Relaxed structures from a DFT study of interstitial H near the interface of SiO2 on the polar faces of GaN

They can include metastable forms and reference structures, such as a clean host or a free molecule. Learned potentials proposed many of the starting structures, and made any amorphous part.

A periodic cell (Ga79H7N75O73Si33, net moment 1 μB), relaxed in r2SCAN:
267
Lattice="11.4786 0 0 -0.4415 11.4701 0 0.483 -0.349 25.1699" pbc="T T T"
N 2.294 8.855 0.422
N 8.452 7.204 0.502
N 4.586 11.118 0.592
N 9.38 4.185 0.699
N 6.241 4.886 0.722
N 3.207 5.744 0.717
N 0.107 6.489 0.711
N 5.404 8.014 0.675
N 1.881 0.47 0.834
N 1.002 3.475 0.841
N 10.702 9.569 0.816
N 7.713 10.356 0.831
N 10.306 1.191 0.896
N 7.191 1.928 0.885
N 4.101 2.729 0.955
Ga 10.243 7.741 1.249
Ga 4.065 9.351 1.206
Ga 3.711 0.89 1.339
Ga 8.004 5.433 1.255
Ga 1.868 7.072 1.261
Ga 7.191 8.55 1.314
Ga 1.021 10.097 1.306
Ga 6.751 0.117 1.374
Ga 8.969 2.434 1.43
Ga 2.755 4.002 1.431
Ga 11.118 4.747 1.359
Ga 4.991 6.203 1.359
Ga 0.555 1.709 1.49
Ga 5.873 3.194 1.504
Ga 9.445 10.892 1.484
N 8.05 5.497 3.246
N 1.888 7.051 3.243
N 10.241 7.779 3.237
N 4.082 9.319 3.208
N 6.743 0.122 3.334
N 3.67 0.893 3.32
N 11.139 4.727 3.314
N 4.978 6.257 3.302
N 7.18 8.538 3.268
N 1.013 10.074 3.269
N 0.574 1.68 3.41
N 8.943 2.439 3.381
N 5.86 3.193 3.422
N 2.757 3.98 3.362
N 9.408 10.847 3.407
Ga 3.207 5.774 3.938
Ga 0.11 6.526 3.898
Ga 8.496 7.262 3.927
Ga 5.404 8.051 3.911
Ga 2.339 8.82 3.921
Ga 10.734 9.543 3.938
Ga 4.535 11.081 3.949
Ga 1.903 0.38 3.955
Ga 10.28 1.171 4.016
Ga 7.181 1.902 3.998
Ga 4.076 2.682 3.991
Ga 0.991 3.476 3.99
Ga 9.366 4.242 3.954
Ga 6.307 4.998 3.97
Ga 7.626 10.316 3.961
N 1.887 0.378 5.91
N 7.166 1.912 5.936
N 4.07 2.691 5.942
N 0.99 3.459 5.921
N 9.363 4.242 5.906
N 6.296 4.999 5.918
N 3.221 5.761 5.885
N 0.119 6.52 5.87
N 8.497 7.274 5.891
N 5.418 8.047 5.885
N 2.343 8.827 5.884
N 10.74 9.554 5.891
N 7.628 10.32 5.917
N 4.538 11.087 5.914
N 10.279 1.16 5.963
Ga 3.644 0.89 6.547
Ga 8.931 2.449 6.529
Ga 5.851 3.213 6.547
Ga 2.743 3.992 6.547
Ga 11.14 4.729 6.523
Ga 1.899 7.036 6.496
Ga 10.262 7.788 6.528
Ga 9.407 10.816 6.538
Ga 6.748 0.125 6.56
Ga 0.588 1.669 6.558
Ga 8.046 5.506 6.583
Ga 4.976 6.269 6.562
Ga 7.18 8.543 6.561
Ga 4.105 9.308 6.563
Ga 1.008 10.078 6.566
N 1.924 7.038 8.424
N 6.758 0.13 8.518
N 3.638 0.894 8.5
N 0.601 1.661 8.516
N 8.915 2.446 8.458
N 5.838 3.22 8.495
N 2.713 4.003 8.489
N 11.135 4.708 8.468
N 8.027 5.501 8.548
N 4.983 6.265 8.527
N 10.256 7.791 8.483
N 7.191 8.549 8.528
N 4.121 9.307 8.539
N 1.01 10.084 8.545
N 9.428 10.803 8.488
Ga 10.262 1.165 9.009
Ga 0.154 6.514 8.992
Ga 7.158 1.94 9.124
Ga 4.044 2.721 9.056
Ga 9.366 4.212 9.123
Ga 2.329 8.787 9.135
Ga 4.54 11.123 9.119
Ga 1.902 0.389 9.221
Ga 0.971 3.452 9.178
Ga 6.258 4.977 9.231
Ga 3.209 5.765 9.17
Ga 8.506 7.276 9.191
Ga 5.454 8.019 9.199
Ga 10.741 9.535 9.2
Ga 7.668 10.333 9.161
N 10.227 1.176 10.887
N 3.982 2.752 10.941
N 0.221 6.514 10.858
N 7.12 1.948 11.074
N 9.351 4.198 11.062
N 3.221 5.758 11.095
N 2.368 8.791 11.085
N 7.735 10.358 11.11
N 4.53 11.143 11.104
N 0.896 3.423 11.203
N 6.211 4.948 11.245
N 8.505 7.261 11.17
N 5.48 8.043 11.222
N 10.786 9.479 11.242
N 1.924 0.399 11.279
Ga 4.123 9.333 11.477
Ga 11.101 4.835 11.596
Ga 6.795 0.152 11.695
Ga 3.743 1.04 11.734
Ga 0.429 1.566 11.699
Ga 8.916 2.408 11.661
Ga 5.715 3.111 11.719
Ga 10.345 7.587 11.662
Ga 9.533 10.9 11.673
Ga 2.713 3.992 11.787
Ga 8.012 5.441 11.762
Ga 1.889 6.992 11.78
Ga 7.267 8.61 11.881
Ga 1.091 10.027 11.911
Ga 4.909 6.259 11.952
O 10.628 6.033 13.048
O 10.959 0.321 13.18
O 4.88 2.035 13.199
H 2.727 3.932 13.311
H 1.675 6.927 13.289
O 6.647 -0.167 13.438
O 8.935 1.985 13.425
O 8.177 5.3 13.553
O 7.405 8.931 13.676
O 1.468 9.765 13.657
O 4.802 6.365 13.778
Si 9.823 0.923 14.248
Si 9.6 5.573 14.234
Si 7.075 10.351 14.396
O 8.501 11.113 14.743
Si 4.96 2.418 14.803
O 6.059 3.632 14.861
O 3.169 8.076 14.897
Si 2.389 9.492 14.936
O 3.549 10.642 14.948
O 10.133 4.242 14.957
Si 3.934 6.666 15.109
O 3.51 2.906 15.324
O 2.818 5.482 15.313
O 9.624 6.824 15.264
O 10.581 1.674 15.462
O 5.436 1.195 15.736
O 0.979 3.5 15.669
O 6.104 10.232 15.704
Si 10.891 3.2 15.927
Si 2.492 4.017 15.919
O 7.372 5.836 16.023
Si 4.741 11.074 15.968
Si 6.778 4.308 16.152
O 1.54 9.563 16.297
Si 8.521 6.941 16.427
O 4.789 6.779 16.525
O 8.188 8.519 16.645
O 7.904 3.287 16.693
O 10.501 9.871 16.845
O 5.624 4.435 17.29
O 10.351 3.347 17.466
O 2.623 4.101 17.506
Si 0.494 9.589 17.5
Si 9.021 9.648 17.477
O 4.233 10.793 17.477
O 8.108 10.971 17.669
Si 5.271 5.928 17.842
O 9.12 6.466 17.855
Si 8.819 3.197 18.038
O 0.52 8.161 18.29
O 0.912 10.789 18.526
O 6.602 6.425 18.675
O 8.571 1.815 18.82
Si 2.746 4.859 18.908
O 4.062 5.813 18.904
Si 4.874 -0.186 19.008
Si 8.007 0.311 18.982
Si 8.137 5.969 19.049
O 9.374 9.191 18.999
O 6.416 0.27 19.134
O 8.354 4.359 19.081
O 1.456 5.794 19.188
O 3.984 1.15 19.258
Si 0.99 7.294 19.581
O 2.904 3.651 19.95
O 4.025 10.041 19.995
Si 1.195 -0.145 20.056
O 2.27 8.038 20.227
O 1.647 1.394 20.28
Si 3.128 2.091 20.274
O 8.146 11.074 20.328
O 8.6 6.618 20.446
Si 9.43 10.099 20.35
O 10.693 11.097 20.475
O 11.232 7.131 20.638
Si 2.871 9.367 20.93
O 1.68 10.455 21.049
Si 9.772 7.36 21.288
O 9.478 8.946 21.468
O 3.977 2.185 21.644
H 6.767 4.137 21.665
O 5.334 0.019 22.326
O 3.243 8.917 22.455
Si 4.835 1.467 22.791
O 9.667 6.746 22.81
O 5.728 8.948 23.392
O 6.065 2.218 23.549
O 4.88 4.415 23.54
O 11.072 4.579 23.535
O 1.108 7.655 23.497
O 9.769 2.227 23.61
O 2.313 5.05 23.553
O 6.97 6.55 23.637
O 1.111 1.188 23.716
O 8.383 4.439 23.651
O 7.785 -0.261 23.784
O 4.284 6.887 23.782
O 8.319 8.62 23.82
Si 2.283 8.703 23.765
O 9.908 10.644 23.811
Ga 5.597 10.688 23.769
O 3.691 1.047 23.933
Ga 6.605 4.004 23.914
Ga 0.751 5.906 23.92
Si 8.529 7.031 23.928
O 1.645 10.205 23.855
Si 9.802 3.764 24.048
Ga 10.847 0.887 24.091
Si 3.761 5.374 24.093
Si 5.735 7.549 24.074
Si 2.308 0.284 24.243
Si 8.442 10.156 24.229
H 7.646 1.549 25.028
H 1.494 3.076 24.987
H 11.128 9.338 24.969
H 4.654 2.412 25.109

A periodic cell (Ga79H7N75O73Si33, net moment 1 μB), relaxed in r2SCAN:
267
Lattice="11.4786 0 0 -0.4415 11.4701 0 0.483 -0.349 25.1699" pbc="T T T"
N 2.311 8.856 0.42
N 8.465 7.213 0.498
N 4.598 11.122 0.605
N 9.385 4.192 0.684
N 6.254 4.888 0.727
N 3.224 5.736 0.704
N 0.121 6.49 0.706
N 5.415 8.016 0.675
N 1.904 0.487 0.816
N 1.012 3.478 0.837
N 10.72 9.577 0.809
N 7.726 10.36 0.83
N 10.319 1.197 0.896
N 7.203 1.931 0.883
N 4.116 2.726 0.949
Ga 4.078 9.35 1.225
Ga 8.019 5.441 1.267
Ga 1.883 7.067 1.267
Ga 10.26 7.748 1.255
Ga 7.202 8.554 1.327
Ga 1.038 10.108 1.308
Ga 6.768 0.123 1.395
Ga 3.725 0.893 1.369
Ga 8.981 2.442 1.438
Ga 2.766 3.999 1.437
Ga 11.124 4.748 1.364
Ga 5 6.205 1.37
Ga 0.569 1.714 1.498
Ga 5.885 3.193 1.517
Ga 9.46 10.896 1.494
N 8.06 5.499 3.247
N 1.899 7.05 3.238
N 10.253 7.781 3.234
N 4.094 9.32 3.209
N 6.755 0.124 3.34
N 3.68 0.894 3.327
N 11.147 4.727 3.312
N 4.988 6.257 3.302
N 7.192 8.54 3.269
N 1.025 10.079 3.262
N 0.585 1.681 3.41
N 8.953 2.442 3.381
N 5.869 3.194 3.425
N 2.768 3.98 3.362
N 9.419 10.85 3.408
Ga 0.121 6.527 3.908
Ga 8.508 7.264 3.94
Ga 5.416 8.05 3.925
Ga 2.349 8.819 3.928
Ga 10.746 9.545 3.947
Ga 1.913 0.38 3.972
Ga 10.289 1.174 4.028
Ga 7.192 1.905 4.014
Ga 4.087 2.684 4.009
Ga 1 3.478 4.001
Ga 9.376 4.244 3.968
Ga 6.316 5 3.985
Ga 3.217 5.774 3.951
Ga 7.638 10.317 3.977
Ga 4.547 11.081 3.964
N 1.896 0.378 5.915
N 7.174 1.914 5.943
N 4.079 2.69 5.95
N 0.998 3.46 5.926
N 9.371 4.243 5.912
N 6.305 5 5.925
N 3.23 5.76 5.889
N 0.128 6.52 5.872
N 8.505 7.274 5.896
N 5.428 8.045 5.882
N 2.351 8.824 5.877
N 10.749 9.554 5.892
N 7.636 10.319 5.922
N 4.547 11.087 5.913
N 10.286 1.161 5.965
Ga 8.939 2.449 6.546
Ga 11.149 4.73 6.539
Ga 1.91 7.037 6.512
Ga 10.271 7.787 6.541
Ga 6.753 0.123 6.577
Ga 3.655 0.885 6.566
Ga 0.595 1.668 6.572
Ga 5.859 3.215 6.567
Ga 2.752 3.992 6.562
Ga 8.053 5.507 6.6
Ga 4.985 6.272 6.583
Ga 7.184 8.542 6.58
Ga 4.114 9.305 6.574
Ga 1.02 10.073 6.579
Ga 9.415 10.815 6.551
N 1.933 7.038 8.431
N 6.763 0.127 8.521
N 3.646 0.886 8.508
N 0.603 1.66 8.524
N 8.921 2.446 8.469
N 5.844 3.222 8.509
N 2.72 3.999 8.498
N 11.141 4.708 8.478
N 4.988 6.269 8.536
N 10.262 7.787 8.49
N 7.192 8.547 8.535
N 4.13 9.301 8.517
N 1.022 10.077 8.542
N 9.436 10.803 8.494
N 8.032 5.5 8.559
Ga 10.265 1.163 9.024
Ga 0.167 6.518 9.008
Ga 7.161 1.933 9.138
Ga 4.049 2.713 9.069
Ga 9.371 4.213 9.14
Ga 1.907 0.378 9.218
Ga 0.979 3.452 9.189
Ga 3.218 5.766 9.184
Ga 8.505 7.278 9.205
Ga 2.364 8.79 9.173
Ga 10.754 9.535 9.204
Ga 7.67 10.33 9.168
Ga 4.543 11.088 9.157
Ga 6.258 4.985 9.252
Ga 5.441 8.035 9.251
N 10.229 1.173 10.904
N 0.224 6.508 10.874
N 3.98 2.747 10.957
N 7.131 1.948 11.085
N 9.356 4.196 11.079
N 3.229 5.749 11.107
N 2.384 8.784 11.082
N 7.734 10.359 11.115
N 4.541 11.13 11.096
N 0.903 3.419 11.212
N 8.517 7.256 11.187
N 5.491 8.029 11.216
N 10.787 9.482 11.237
N 1.918 0.386 11.274
N 6.214 4.945 11.27
Ga 11.108 4.832 11.608
Ga 6.772 0.142 11.684
Ga 3.749 1.003 11.681
Ga 0.438 1.56 11.69
Ga 8.918 2.405 11.678
Ga 5.719 3.107 11.719
Ga 10.354 7.598 11.652
Ga 9.531 10.891 11.68
Ga 2.72 3.993 11.802
Ga 8.016 5.44 11.779
Ga 1.908 7.012 11.78
Ga 7.247 8.604 11.869
Ga 4.122 9.327 11.88
Ga 1.115 9.997 11.892
Ga 4.913 6.288 11.958
O 10.655 6.007 13.08
O 10.94 0.303 13.204
O 4.893 2.067 13.22
H 2.709 3.94 13.334
H 1.705 6.898 13.292
O 6.703 -0.072 13.459
O 8.967 2.023 13.458
O 8.188 5.293 13.579
O 7.429 8.974 13.665
O 1.39 9.734 13.673
O 4.741 6.371 13.811
Si 9.828 0.931 14.267
Si 9.613 5.576 14.251
Si 7.089 10.385 14.383
Si 4.966 2.437 14.801
O 8.494 11.145 14.816
O 6.056 3.65 14.905
Si 2.342 9.498 14.926
O 10.13 4.274 15.043
O 3.101 8.075 15.035
O 3.493 10.666 14.962
Si 3.912 6.684 15.152
O 9.612 6.847 15.27
O 3.517 2.893 15.38
O 2.821 5.484 15.447
O 10.595 1.681 15.49
O 6.083 10.231 15.68
O 5.411 1.211 15.77
O 0.981 3.504 15.763
Si 4.732 11.078 15.905
Si 10.885 3.201 15.97
Si 2.5 4.001 15.975
O 7.362 5.852 16.06
Si 6.782 4.323 16.182
O 1.488 9.653 16.294
Si 8.515 6.965 16.431
O 4.802 6.8 16.561
O 7.901 3.299 16.735
O 8.162 8.542 16.653
O 10.439 9.968 16.879
O 5.631 4.44 17.335
O 10.351 3.325 17.522
Si 0.443 9.653 17.482
Si 8.957 9.691 17.483
O 4.229 10.824 17.456
O 2.681 3.976 17.588
O 8.003 10.99 17.706
Si 5.279 5.943 17.864
O 9.111 6.502 17.867
H 3.805 1.71 18.138
Si 8.816 3.218 18.077
O 0.455 8.224 18.273
O 0.898 10.837 18.533
O 6.594 6.445 18.716
O 8.539 1.842 18.876
Si 2.723 4.894 18.907
O 4.055 5.809 18.922
Si 4.883 -0.193 18.963
Si 7.968 0.349 19.025
O 3.935 1.338 19.03
O 9.308 9.227 19.006
O 8.362 4.391 19.11
O 1.431 5.843 19.085
Si 8.139 6.001 19.067
O 6.354 0.364 19.196
Si 0.962 7.335 19.528
O 3.868 10.225 20.021
Si 1.123 -0.158 20.068
O 2.801 3.739 20.052
O 2.276 8.07 20.135
O 1.684 1.36 20.302
Si 3.054 2.196 20.329
Si 9.375 10.125 20.358
O 8.066 11.073 20.363
O 10.604 11.185 20.428
O 8.609 6.661 20.456
O 11.246 7.151 20.625
Si 2.779 9.378 20.939
O 1.521 10.386 21.079
Si 9.789 7.385 21.296
O 4.115 2.087 21.492
O 9.517 8.979 21.468
O 5.338 -0.017 22.37
O 3.229 8.895 22.412
Si 4.882 1.453 22.784
O 9.682 6.77 22.812
O 5.718 8.944 23.388
O 6.096 2.239 23.499
O 4.91 4.435 23.495
O 11.07 4.597 23.517
O 2.331 5.045 23.534
O 1.131 7.658 23.495
O 9.793 2.233 23.592
O 8.377 4.42 23.607
O 6.984 6.555 23.638
O 1.112 1.171 23.683
O 7.797 -0.257 23.779
O 4.288 6.892 23.778
O 8.318 8.635 23.805
Si 2.312 8.697 23.775
O 1.726 10.222 23.839
Ga 5.617 10.672 23.819
O 9.919 10.651 23.802
O 3.664 1.144 23.864
Ga 0.768 5.904 23.928
Si 8.539 7.05 23.933
Si 9.802 3.771 24.033
Ga 6.616 4.014 23.955
Ga 10.853 0.893 24.105
Si 3.779 5.37 24.084
Si 5.743 7.548 24.081
Si 2.329 0.307 24.232
Si 8.456 10.165 24.234
H 7.663 1.547 25.028
H 1.504 3.082 24.984
H 11.139 9.344 24.962
H 4.652 2.401 25.104

A periodic cell (Ga79H7N75O73Si33, charge -1), relaxed in r2SCAN:
267
Lattice="11.4786 0 0 -0.4415 11.4701 0 0.483 -0.349 25.1699" pbc="T T T"
N 2.278 8.877 0.432
N 8.442 7.231 0.506
N 4.57 11.143 0.607
N 9.36 4.208 0.709
N 6.231 4.902 0.749
N 3.199 5.761 0.735
N 0.094 6.508 0.723
N 5.393 8.03 0.701
N 1.888 0.501 0.81
N 0.99 3.497 0.846
N 10.694 9.595 0.823
N 7.701 10.372 0.842
N 10.294 1.213 0.908
N 7.178 1.946 0.899
N 4.09 2.742 0.952
Ga 10.235 7.764 1.25
Ga 4.051 9.372 1.206
Ga 7.992 5.459 1.262
Ga 1.856 7.09 1.261
Ga 7.179 8.568 1.325
Ga 1.016 10.132 1.297
Ga 6.738 0.133 1.377
Ga 3.702 0.907 1.351
Ga 8.957 2.455 1.435
Ga 2.745 4.017 1.431
Ga 11.103 4.766 1.357
Ga 4.979 6.22 1.372
Ga 0.552 1.725 1.478
Ga 5.857 3.207 1.516
Ga 9.433 10.914 1.487
N 10.23 7.796 3.246
N 4.071 9.335 3.219
N 6.732 0.136 3.344
N 3.659 0.909 3.333
N 11.127 4.74 3.321
N 8.039 5.515 3.26
N 4.966 6.271 3.319
N 1.876 7.066 3.253
N 7.17 8.553 3.283
N 1.003 10.094 3.269
N 0.566 1.694 3.409
N 8.931 2.455 3.392
N 5.846 3.206 3.436
N 2.748 3.993 3.369
N 9.397 10.863 3.416
Ga 3.195 5.787 3.946
Ga 0.099 6.54 3.901
Ga 8.487 7.278 3.938
Ga 5.392 8.065 3.92
Ga 2.327 8.836 3.925
Ga 10.725 9.56 3.939
Ga 1.892 0.395 3.963
Ga 10.271 1.187 4.017
Ga 7.169 1.915 4.008
Ga 4.063 2.696 4.003
Ga 0.98 3.489 3.992
Ga 9.355 4.257 3.961
Ga 6.295 5.012 3.98
Ga 7.615 10.331 3.97
Ga 4.524 11.094 3.957
N 1.877 0.389 5.92
N 7.154 1.922 5.948
N 0.98 3.469 5.928
N 9.352 4.252 5.917
N 6.285 5.008 5.932
N 3.21 5.769 5.898
N 0.107 6.53 5.879
N 8.486 7.285 5.905
N 5.406 8.056 5.899
N 2.331 8.837 5.893
N 10.731 9.565 5.898
N 7.616 10.33 5.93
N 4.527 11.097 5.926
N 10.269 1.171 5.968
N 4.059 2.701 5.956
Ga 8.92 2.458 6.539
Ga 11.13 4.738 6.531
Ga 1.888 7.045 6.504
Ga 10.252 7.799 6.537
Ga 9.397 10.826 6.544
Ga 6.736 0.135 6.573
Ga 3.634 0.9 6.561
Ga 0.577 1.68 6.568
Ga 5.839 3.222 6.562
Ga 2.732 4 6.563
Ga 8.034 5.515 6.595
Ga 4.965 6.278 6.577
Ga 7.167 8.553 6.574
Ga 4.094 9.317 6.574
Ga 0.997 10.088 6.576
N 1.913 7.041 8.434
N 6.746 0.136 8.533
N 3.629 0.9 8.514
N 0.59 1.667 8.525
N 8.902 2.45 8.469
N 5.827 3.225 8.511
N 2.703 4.006 8.507
N 11.125 4.712 8.476
N 4.972 6.269 8.544
N 10.245 7.797 8.494
N 7.178 8.553 8.543
N 4.112 9.312 8.55
N 9.418 10.807 8.496
N 8.014 5.506 8.561
N 1 10.091 8.556
Ga 10.252 1.17 9.02
Ga 0.142 6.518 9.003
Ga 7.146 1.946 9.144
Ga 4.035 2.724 9.084
Ga 9.356 4.217 9.133
Ga 2.32 8.791 9.143
Ga 4.527 11.127 9.14
Ga 1.893 0.397 9.237
Ga 0.959 3.456 9.196
Ga 3.197 5.768 9.191
Ga 8.495 7.279 9.206
Ga 5.44 8.022 9.221
Ga 10.731 9.541 9.214
Ga 7.658 10.338 9.173
Ga 6.247 4.979 9.253
N 10.217 1.177 10.895
N 0.205 6.514 10.867
N 3.975 2.751 10.969
N 7.108 1.949 11.095
N 9.341 4.199 11.069
N 3.209 5.757 11.116
N 2.357 8.787 11.087
N 7.729 10.358 11.119
N 4.518 11.14 11.124
N 0.884 3.424 11.219
N 8.493 7.26 11.183
N 5.465 8.039 11.247
N 1.917 0.406 11.283
N 6.202 4.943 11.264
N 10.777 9.481 11.261
Ga 4.107 9.33 11.506
Ga 11.089 4.836 11.614
Ga 6.787 0.149 11.711
Ga 0.417 1.565 11.725
Ga 8.908 2.411 11.672
Ga 10.333 7.584 11.684
Ga 9.526 10.905 11.688
Ga 3.736 1.041 11.774
Ga 5.703 3.107 11.764
Ga 2.701 3.99 11.816
Ga 8.003 5.438 11.782
Ga 1.874 6.992 11.792
Ga 7.257 8.61 11.894
Ga 1.09 10.033 11.915
Ga 4.899 6.246 11.988
O 10.61 6.035 13.061
O 10.989 0.357 13.184
O 4.855 2.014 13.24
H 2.711 3.924 13.34
H 1.632 6.929 13.296
O 8.949 1.995 13.435
O 6.658 -0.167 13.452
O 8.177 5.27 13.567
O 1.545 9.811 13.641
O 7.406 8.925 13.683
O 4.812 6.263 13.814
Si 9.841 0.938 14.259
Si 9.594 5.561 14.261
Si 7.094 10.351 14.406
O 8.536 11.102 14.704
O 3.217 8.04 14.783
Si 4.942 2.391 14.86
O 6.047 3.605 14.878
Si 2.438 9.454 14.925
O 10.147 4.238 14.975
O 3.59 10.599 15.018
Si 3.929 6.625 15.132
O 9.607 6.815 15.281
O 3.496 2.893 15.372
O 2.804 5.455 15.366
O 10.572 1.677 15.489
O 0.971 3.486 15.726
O 6.158 10.24 15.726
O 5.419 1.165 15.792
Si 10.884 3.201 15.976
Si 2.485 3.996 16.015
O 7.325 5.883 16.002
Si 4.774 11.033 16.051
Si 6.74 4.35 16.155
O 1.554 9.402 16.252
Si 8.491 6.961 16.436
O 4.737 6.801 16.561
O 8.226 8.554 16.642
O 7.887 3.364 16.708
O 10.557 9.886 16.824
O 5.571 4.465 17.268
O 10.311 3.346 17.498
Si 0.552 9.596 17.482
Si 9.087 9.667 17.477
O 4.324 10.659 17.544
O 2.602 4.063 17.591
O 8.214 11.015 17.665
Si 5.189 5.925 17.888
O 9.058 6.474 17.868
Si 8.773 3.23 18.068
O 0.511 8.233 18.36
O 1.067 10.828 18.391
O 6.542 6.421 18.694
O 8.462 1.846 18.817
H 4.177 2.696 18.91
O 3.995 5.788 18.946
Si 8.079 0.289 19.008
Si 2.652 4.833 19.017
O 1.361 5.823 19.043
O 9.426 9.203 18.995
O 8.33 4.388 19.126
Si 8.079 5.994 19.075
Si 4.54 10.986 19.139
O 6.525 0.015 19.214
Si 0.948 7.27 19.586
O 3.987 0.605 19.659
Si 1.438 -0.093 19.937
Si 3.355 2.204 20.045
O 4.223 9.612 20.005
O 1.804 1.458 20.101
O 2.624 3.789 20.203
O 2.226 7.897 20.337
Si 9.612 10.142 20.322
O 8.363 11.165 20.337
O 10.921 11.068 20.373
O 8.532 6.694 20.455
O 11.182 7.062 20.628
Si 2.936 9.229 20.924
O 1.834 10.406 20.936
Si 9.751 7.39 21.277
O 4.162 2.328 21.515
O 9.581 8.993 21.46
O 5.327 0.04 22.314
O 3.244 8.866 22.494
Si 4.848 1.53 22.693
O 9.635 6.767 22.802
O 1.052 7.699 23.543
O 5.719 8.987 23.451
O 6.076 2.222 23.551
O 9.746 2.246 23.633
O 4.888 4.439 23.56
O 8.345 4.44 23.645
O 11.041 4.613 23.558
O 2.3 5.081 23.589
O 1.09 1.227 23.737
O 6.961 6.583 23.656
O 7.769 -0.225 23.815
O 3.668 1.131 23.845
O 4.285 6.9 23.812
Si 2.254 8.728 23.768
O 8.316 8.655 23.811
O 1.654 10.247 23.835
Ga 5.573 10.741 23.765
O 9.897 10.67 23.832
Ga 0.734 5.934 23.915
Si 8.516 7.068 23.926
Ga 6.589 3.981 23.95
Ga 10.835 0.912 24.093
Si 9.771 3.788 24.05
Si 3.76 5.388 24.102
Si 5.725 7.573 24.095
Si 2.32 0.335 24.201
Si 8.426 10.186 24.234
H 7.628 1.565 25.042
H 1.485 3.1 24.991
H 11.114 9.359 24.975
H 4.637 2.401 25.102
